Relaxed structures: R-3m TlBiS2(0001) on F-43m GaAs(111)B

4 cells of TlBiS2(0001) on 4 of GaAs(111)B, with [2-1-10] along [10-1]; the film is strained by −2.6% and −2.6% in the plane and +2.7% along its normal. The learned potential PET-MAD placed the film on the substrate, for up to three pairs of terminations. DFT then relaxed up to 6 Å on each side of the interface, with the rest of the substrate held and the rest of the film rigid, and the same atoms of each slab alone.

The interface (28 As, 12 Bi, 28 Ga, 24 S and 12 Tl atoms), relaxed in r2SCAN+rVV10:
104
Lattice="7.9899 0 0 -3.9949 6.9194 0 0 0 57.6" pbc="T T F"
As -0.003 0.291 6.838
Ga 3.992 2.481 6.754
As -1.746 3.308 6.836
As 1.741 3.31 6.835
Ga -2.154 5.673 6.755
Ga 2.153 5.671 6.75
As 0 6.915 6.898
Ga 0.002 0.004 9.319
Ga -1.991 3.454 9.319
Ga 1.993 3.455 9.316
Ga 0.003 6.918 9.394
As 1.993 1.155 10.184
As 6.001 1.155 10.184
As 0.002 4.604 10.183
As 3.996 4.611 10.173
Ga 1.998 1.153 12.62
Ga 5.992 1.153 12.62
Ga 0 4.613 12.62
Ga 3.995 4.613 12.62
As 0 2.307 13.436
As 3.995 2.307 13.436
As -1.998 5.766 13.436
As 1.998 5.766 13.436
Ga 0 2.307 15.882
Ga 3.995 2.307 15.882
Ga -1.998 5.766 15.882
Ga 1.998 5.766 15.882
As 0 0 16.698
As 3.995 0 16.698
As -1.997 3.46 16.698
As 1.997 3.46 16.698
Ga 0 0 19.144
Ga 3.995 0 19.144
Ga -1.997 3.46 19.144
Ga 1.997 3.46 19.144
As 1.998 1.153 19.959
As 5.992 1.153 19.959
As 0 4.613 19.959
As 3.995 4.613 19.959
Ga 1.998 1.153 22.406
Ga 5.992 1.153 22.406
Ga 0 4.613 22.406
Ga 3.995 4.613 22.406
As 0.015 2.31 23.239
As 3.98 2.315 23.224
As -2.001 5.768 23.169
As 2.002 5.751 23.24
Ga -2.054 5.798 25.594
Ga -0.059 2.21 25.703
Ga 3.987 2.311 25.683
Ga 2.051 5.865 25.703
As 3.966 0.016 26.478
As 5.963 3.476 26.478
As 1.983 3.467 26.575
As -3.951 6.894 26.686
Tl -0.534 4.921 28.486
Tl 5.979 1.161 28.589
Ga 2.084 3.41 29.069
S 0.231 2.412 30.411
S 3.783 2.428 30.428
S 2.022 5.513 30.41
S -2.102 5.827 30.631
Bi 7.915 0.043 32.033
Bi 3.897 0.006 32.116
Bi 5.939 3.541 32.116
Bi 1.987 3.466 32.297
S 1.958 1.056 33.712
S -0.117 4.68 33.716
S 4.059 4.695 33.712
S 5.935 1.187 33.844
Tl -0.039 2.331 35.95
Tl 3.956 2.331 35.95
Tl -2.037 5.791 35.95
Tl 1.958 5.791 35.95
S 3.954 0.02 38.108
S 7.949 0.02 38.108
S 1.956 3.48 38.108
S 5.951 3.48 38.108
Bi 1.956 1.177 39.727
Bi 5.951 1.177 39.727
Bi -0.041 4.636 39.727
Bi 3.954 4.636 39.727
S -0.041 2.329 41.348
S 3.954 2.329 41.348
S -2.039 5.789 41.348
S 1.956 5.789 41.348
Tl 3.956 0.025 43.502
Tl 7.951 0.025 43.502
Tl 1.958 3.484 43.502
Tl 5.953 3.484 43.502
S 5.91 1.198 45.649
S -0.083 4.657 45.649
S 1.992 1.152 45.676
S 3.99 4.612 45.676
Bi -0.031 2.324 47.287
Bi 3.953 2.327 47.263
Bi -2.039 5.787 47.263
Bi 1.967 5.783 47.287
S 3.983 0.005 48.914
S 7.918 0.041 48.87
S 1.926 3.5 48.87
S 5.981 3.465 48.914
Tl 5.996 1.156 50.769
Tl 0.004 4.616 50.769

The strained slab of R-3m TlBiS2(0001) alone (12 Bi, 24 S and 12 Tl atoms), relaxed in r2SCAN+rVV10:
48
Lattice="7.9899 0 0 -3.9949 6.9194 0 0 0 35.84" pbc="T T F"
Tl 5.941 1.187 6.938
Tl -0.051 4.646 6.938
S -0.027 2.324 8.707
S 1.971 5.784 8.707
S 4.004 2.304 8.765
S -1.988 5.764 8.765
Bi 3.97 0.018 10.326
Bi 5.967 3.478 10.326
Bi 7.972 0.014 10.384
Bi 1.979 3.474 10.384
S 1.969 1.172 11.948
S 3.967 4.632 11.948
S 6.02 1.14 11.992
S 0.028 4.6 11.992
Tl -0.009 2.315 14.145
Tl 3.986 2.315 14.145
Tl -2.006 5.775 14.145
Tl 1.989 5.775 14.145
S 3.984 0.005 16.303
S 7.979 0.005 16.303
S 1.987 3.464 16.303
S 5.982 3.464 16.303
Bi 1.987 1.161 17.922
Bi 5.982 1.161 17.922
Bi -0.011 4.621 17.922
Bi 3.984 4.621 17.922
S -0.011 2.314 19.542
S 3.984 2.314 19.542
S -2.008 5.774 19.542
S 1.987 5.774 19.542
Tl 3.986 0.009 21.697
Tl 7.981 0.009 21.697
Tl 1.989 3.469 21.697
Tl 5.984 3.469 21.697
S 5.94 1.182 23.843
S -0.052 4.641 23.843
S 2.023 1.137 23.871
S 4.02 4.596 23.871
Bi 0 2.308 25.482
Bi 3.984 2.312 25.458
Bi -2.009 5.771 25.458
Bi 1.997 5.768 25.482
S 7.949 0.025 27.064
S -1.978 3.449 27.109
S 1.957 3.485 27.064
S 0.019 6.909 27.109
Tl 6.027 1.14 28.963
Tl 0.034 4.6 28.963

The interface (28 As, 12 Bi, 28 Ga, 24 S and 12 Tl atoms), relaxed in r2SCAN+rVV10:
104
Lattice="7.9899 0 0 -3.9949 6.9194 0 0 0 60.48" pbc="T T F"
As -2.003 5.761 6.793
Ga -2.003 3.704 8.351
Ga -3.782 6.794 8.36
Ga -0.223 6.79 8.362
As 5.984 1.148 8.88
Ga 1.994 3.463 9.235
As 1.994 1.129 9.5
As -0.03 4.619 9.5
As 4.017 4.624 9.503
Ga 5.992 1.155 11.597
Ga 1.997 1.166 11.921
Ga 0.011 4.606 11.921
Ga 3.985 4.607 11.924
As 0 2.307 12.655
As 3.995 2.307 12.655
As -1.998 5.766 12.655
As 1.998 5.766 12.655
Ga 0 2.307 15.102
Ga 3.995 2.307 15.102
Ga -1.998 5.766 15.102
Ga 1.998 5.766 15.102
As 0 0 15.917
As 3.995 0 15.917
As -1.997 3.46 15.917
As 1.997 3.46 15.917
Ga 0 0 18.364
Ga 3.995 0 18.364
Ga -1.997 3.46 18.364
Ga 1.997 3.46 18.364
As 1.998 1.153 19.179
As 5.992 1.153 19.179
As 0 4.613 19.179
As 3.995 4.613 19.179
Ga 1.998 1.153 21.626
Ga 5.992 1.153 21.626
Ga 0 4.613 21.626
Ga 3.995 4.613 21.626
As 0 2.307 22.441
As 3.995 2.307 22.441
As -1.998 5.766 22.441
As 1.998 5.766 22.441
Ga -0.01 2.286 24.891
Ga 3.984 2.311 24.904
Ga -2.015 5.775 24.892
Ga 2.008 5.782 24.891
As -1.983 3.471 25.719
As 1.96 3.479 25.71
As -0.004 6.898 25.718
As 3.994 6.918 25.694
Ga 4.002 0.488 28.108
Ga 2.424 3.208 28.091
Ga 5.569 3.204 28.108
Ga -3.988 6.91 28.13
As 1.935 1.127 29.189
As 6.068 1.106 29.198
As 3.981 4.672 29.189
Tl 4.089 2.237 31.662
Tl -1.808 5.641 31.652
S -1.817 3.332 33.516
S -3.783 6.778 33.518
S 0.186 6.801 33.514
S 2.154 3.35 33.575
Bi 2.16 1.036 35.099
Bi 6.171 1.031 35.132
Bi 4.16 4.503 35.1
Bi 0.174 4.495 35.156
S 0.169 2.19 36.748
S 2.167 5.651 36.749
S 4.219 2.159 36.768
S -1.807 5.637 36.798
Tl -1.844 3.354 38.875
Tl 2.151 3.354 38.875
Tl -3.841 6.814 38.875
Tl 0.154 6.814 38.875
S 2.149 1.043 41.033
S 6.144 1.043 41.033
S 0.152 4.503 41.033
S 4.147 4.503 41.033
Bi 0.152 2.199 42.653
Bi 4.147 2.199 42.653
Bi -1.846 5.659 42.653
Bi 2.149 5.659 42.653
S -1.845 3.352 44.273
S 2.15 3.352 44.273
S -3.843 6.812 44.273
S 0.152 6.812 44.273
Tl 2.151 1.047 46.427
Tl 6.146 1.047 46.427
Tl 0.154 4.507 46.427
Tl 4.149 4.507 46.427
S 0.188 2.175 48.601
S 4.106 2.22 48.574
S 2.185 5.635 48.601
S -1.887 5.68 48.574
Bi -1.835 3.346 50.212
Bi 2.149 3.35 50.189
Bi -3.844 6.81 50.189
Bi 0.162 6.806 50.212
S 2.179 1.028 51.84
S 6.114 1.063 51.795
S 0.122 4.523 51.795
S 4.177 4.487 51.84
Tl 4.192 2.179 53.694
Tl -1.8 5.638 53.694
